Relaxed structures: Pm-3m FeRh(100) on P4/mmm CoPt(001)

4 cells of FeRh(100) on 5 of CoPt(001), with [001] along [120]; the film is strained by +0.1% and +0.1% in the plane and −0.1% along its normal. The learned potential PET-MAD placed the film on the substrate, for up to three pairs of terminations. DFT then relaxed up to 6 Å on each side of the interface, with the rest of the substrate held and the rest of the film rigid, and the same atoms of each slab alone.

The interface (20 Co, 16 Fe, 20 Pt and 16 Rh atoms), relaxed in r2SCAN+rVV10:
72
Lattice="2.6719 5.3438 0 -5.3438 2.6719 0 0 0 40.32" pbc="T T F"
Co 0 0 7.396
Co -2.672 2.672 7.396
Co 0 2.672 7.396
Co -2.672 5.344 7.396
Co 0 5.344 7.396
Pt -1.336 1.336 9.252
Pt -4.008 4.008 9.252
Pt -1.336 4.008 9.252
Pt 1.336 4.008 9.252
Pt -1.336 6.68 9.252
Co 0 0 11.107
Co -2.672 2.672 11.107
Co 0 2.672 11.107
Co -2.672 5.344 11.107
Co 0 5.344 11.107
Pt -1.336 1.336 12.963
Pt -4.008 4.008 12.963
Pt -1.336 4.008 12.963
Pt 1.336 4.008 12.963
Pt -1.336 6.68 12.963
Co 0 0 14.819
Co -2.672 2.672 14.819
Co 0 2.672 14.819
Co -2.672 5.344 14.819
Co 0 5.344 14.819
Pt -4.008 4.008 16.603
Pt -1.342 1.341 16.686
Pt -1.331 4 16.68
Pt 1.342 4.013 16.687
Pt -1.343 6.674 16.679
Co 0.107 2.587 18.538
Co -5.257 2.777 18.537
Co -2.779 2.752 18.538
Co -2.75 5.234 18.538
Co -0.011 5.343 18.52
Pt -1.361 1.367 20.263
Pt -1.315 3.971 20.273
Pt 1.367 4.03 20.265
Pt -1.374 6.654 20.271
Pt -4.013 4.004 20.835
Fe -0.622 0.324 22.348
Fe -2.989 2.057 22.344
Fe 0.325 3.284 22.348
Fe -2.063 5.013 22.353
Rh -4.014 3.998 23.888
Rh -0.008 5.341 23.939
Rh -1.338 2.665 24.046
Rh -2.681 6.675 24.045
Fe -0.664 0.677 25.437
Fe -3.359 2.009 25.435
Fe 0.679 3.326 25.434
Fe -2.019 4.656 25.435
Rh -4.014 4.002 26.936
Rh -0.006 5.338 26.933
Rh -1.341 2.666 26.967
Rh -2.677 6.673 26.966
Fe -0.673 0.662 28.446
Fe -3.345 1.998 28.446
Fe 0.663 3.334 28.446
Fe -2.009 4.67 28.446
Rh -1.341 2.666 29.936
Rh -4.013 4.002 29.936
Rh -0.005 5.338 29.936
Rh -2.677 6.674 29.936
Fe -0.673 0.662 31.427
Fe -3.345 1.998 31.427
Fe 0.663 3.334 31.427
Fe -2.009 4.67 31.427
Rh -1.341 2.666 32.917
Rh -4.013 4.002 32.917
Rh -0.005 5.338 32.917
Rh -2.677 6.674 32.917

The strained slab of Pm-3m FeRh(100) alone (16 Fe and 16 Rh atoms), relaxed in r2SCAN+rVV10:
32
Lattice="2.6719 5.3438 0 -5.3438 2.6719 0 0 0 24" pbc="T T F"
Fe -0.712 0.563 6.843
Fe -3.217 2.236 6.842
Fe 0.791 3.569 6.828
Fe -2.048 4.574 6.828
Rh -1.241 2.713 8.256
Rh -4.019 4.102 8.256
Rh -0.015 5.429 8.256
Rh -2.582 6.713 8.257
Fe -0.644 0.701 9.747
Fe -3.285 2.098 9.747
Fe 0.725 3.438 9.754
Fe -1.981 4.705 9.754
Rh -1.285 2.729 11.246
Rh -3.981 4.077 11.246
Rh 0.028 5.414 11.246
Rh -2.62 6.738 11.246
Fe -0.628 0.732 12.745
Fe -3.3 2.067 12.745
Fe 0.708 3.403 12.745
Fe -1.964 4.739 12.745
Rh -1.296 2.736 14.236
Rh -3.968 4.071 14.236
Rh 0.04 5.407 14.236
Rh -2.632 6.743 14.236
Fe -0.628 0.732 15.726
Fe -3.3 2.067 15.726
Fe 0.708 3.403 15.726
Fe -1.964 4.739 15.726
Rh -1.296 2.736 17.217
Rh -3.968 4.071 17.217
Rh 0.04 5.407 17.217
Rh -2.632 6.743 17.217

The interface (20 Co, 16 Fe, 20 Pt and 16 Rh atoms), relaxed in r2SCAN+rVV10:
72
Lattice="2.6719 5.3438 0 -5.3438 2.6719 0 0 0 38.4" pbc="T T F"
Pt -1.336 1.336 6.552
Pt -4.008 4.008 6.552
Pt -1.336 4.008 6.552
Pt 1.336 4.008 6.552
Pt -1.336 6.68 6.552
Co 0 0 8.408
Co -2.672 2.672 8.408
Co 0 2.672 8.408
Co -2.672 5.344 8.408
Co 0 5.344 8.408
Pt -1.336 1.336 10.263
Pt -4.008 4.008 10.263
Pt -1.336 4.008 10.263
Pt 1.336 4.008 10.263
Pt -1.336 6.68 10.263
Co 0 0 12.119
Co -2.672 2.672 12.119
Co 0 2.672 12.119
Co -2.672 5.344 12.119
Co 0 5.344 12.119
Pt -1.336 1.336 13.974
Pt -4.008 4.008 13.974
Pt -1.336 4.008 13.974
Pt 1.336 4.008 13.974
Pt -1.336 6.68 13.974
Co 0 0.003 15.818
Co -2.678 2.652 15.829
Co 0.022 2.664 15.831
Co -2.694 5.349 15.831
Co 0.007 5.367 15.832
Pt -1.315 1.322 17.683
Pt -4.023 3.985 17.684
Pt -1.337 4.006 17.661
Pt 1.35 4.03 17.678
Pt -1.358 6.696 17.678
Co -2.531 2.574 19.501
Co 0.109 2.82 19.499
Co -2.759 5.216 19.485
Co -0.142 5.443 19.49
Co -0.023 0.035 19.824
Fe -3.501 3.708 21.237
Fe -1.667 6.183 21.239
Fe -0.998 1.885 21.266
Fe 0.806 4.354 21.261
Rh -1.347 4.026 22.835
Rh -0.003 0.013 22.852
Rh -2.68 1.347 22.98
Rh 1.329 2.686 22.988
Fe -0.665 2.023 24.335
Fe -3.344 3.342 24.336
Fe 0.658 4.703 24.335
Fe -2.022 6.026 24.338
Rh -1.343 4.024 25.843
Rh -0.008 0.017 25.85
Rh -2.677 1.352 25.874
Rh 1.329 2.689 25.876
Fe -0.675 2.021 27.348
Fe -3.346 3.356 27.348
Fe 0.661 4.692 27.348
Fe -2.011 6.028 27.348
Rh -0.007 0.017 28.838
Rh -2.679 1.353 28.838
Rh 1.329 2.688 28.838
Rh -1.343 4.024 28.838
Fe -0.675 2.021 30.329
Fe -3.346 3.356 30.329
Fe 0.661 4.692 30.329
Fe -2.011 6.028 30.329
Rh -0.007 0.017 31.82
Rh -2.679 1.353 31.82
Rh 1.329 2.688 31.82
Rh -1.343 4.024 31.82

The interface (20 Co, 16 Fe, 20 Pt and 16 Rh atoms), relaxed in r2SCAN+rVV10:
72
Lattice="2.6719 5.3438 0 -5.3438 2.6719 0 0 0 40.32" pbc="T T F"
Pt -1.336 1.336 7.4
Pt -4.008 4.008 7.4
Pt -1.336 4.008 7.4
Pt 1.336 4.008 7.4
Pt -1.336 6.68 7.4
Co 0 0 9.255
Co -2.672 2.672 9.255
Co 0 2.672 9.255
Co -2.672 5.344 9.255
Co 0 5.344 9.255
Pt -1.336 1.336 11.111
Pt -4.008 4.008 11.111
Pt -1.336 4.008 11.111
Pt 1.336 4.008 11.111
Pt -1.336 6.68 11.111
Co 0 0 12.966
Co -2.672 2.672 12.966
Co 0 2.672 12.966
Co -2.672 5.344 12.966
Co 0 5.344 12.966
Pt -1.336 1.336 14.822
Pt -4.008 4.008 14.822
Pt -1.336 4.008 14.822
Pt 1.336 4.008 14.822
Pt -1.336 6.68 14.822
Co -2.641 2.65 16.683
Co -0.028 2.671 16.677
Co 2.658 5.324 16.68
Co -2.658 5.368 16.681
Co 0 5.356 16.675
Pt -4.004 4.002 18.477
Pt -1.327 4.032 18.546
Pt 1.307 4.014 18.536
Pt -1.337 1.31 18.558
Pt -1.311 6.677 18.552
Co -2.817 5.405 20.316
Co -0.044 2.514 20.355
Co -2.547 2.823 20.38
Co -2.528 7.901 20.401
Co -0.051 5.387 20.595
Rh -0.81 0.865 22.399
Rh -3.509 2.091 22.44
Rh 0.619 3.509 22.424
Rh -2.058 4.749 22.449
Fe -1.442 2.798 23.815
Fe -4.114 4.134 23.794
Fe -0.098 5.476 23.828
Fe -2.788 6.807 23.814
Rh -0.769 0.798 25.36
Rh -3.448 2.136 25.367
Rh 0.562 3.465 25.365
Rh -2.113 4.803 25.37
Fe -1.443 2.8 26.827
Fe -4.114 4.136 26.83
Fe -0.105 5.472 26.823
Fe -2.778 6.808 26.827
Rh -0.774 0.796 28.339
Rh -3.446 2.132 28.339
Rh 0.562 3.468 28.339
Rh -2.11 4.804 28.339
Fe -1.442 2.8 29.829
Fe -4.114 4.136 29.829
Fe -0.106 5.472 29.829
Fe -2.778 6.808 29.829
Rh -0.774 0.796 31.32
Rh -3.446 2.132 31.32
Rh 0.562 3.468 31.32
Rh -2.11 4.804 31.32
Fe -1.442 2.8 32.81
Fe -4.114 4.136 32.81
Fe -0.106 5.472 32.81
Fe -2.778 6.808 32.81

The strained slab of Pm-3m FeRh(100) alone (16 Fe and 16 Rh atoms), relaxed in r2SCAN+rVV10:
32
Lattice="2.6719 5.3438 0 -5.3438 2.6719 0 0 0 24" pbc="T T F"
Rh -0.737 0.763 6.883
Rh -3.409 2.099 6.883
Rh 0.599 3.435 6.883
Rh -2.073 4.771 6.883
Fe -1.405 2.767 8.196
Fe -4.077 4.103 8.196
Fe -0.069 5.439 8.195
Fe -2.741 6.775 8.195
Rh -0.738 0.763 9.771
Rh -3.409 2.099 9.771
Rh 0.599 3.435 9.771
Rh -2.073 4.771 9.771
Fe -1.405 2.767 11.229
Fe -4.077 4.103 11.23
Fe -0.069 5.439 11.229
Fe -2.741 6.774 11.23
Rh -0.737 0.763 12.745
Rh -3.409 2.099 12.745
Rh 0.599 3.435 12.745
Rh -2.073 4.771 12.745
Fe -1.405 2.767 14.236
Fe -4.077 4.103 14.236
Fe -0.069 5.439 14.236
Fe -2.741 6.775 14.236
Rh -0.737 0.763 15.726
Rh -3.409 2.099 15.726
Rh 0.599 3.435 15.726
Rh -2.073 4.771 15.726
Fe -1.405 2.767 17.217
Fe -4.077 4.103 17.217
Fe -0.069 5.439 17.217
Fe -2.741 6.775 17.217
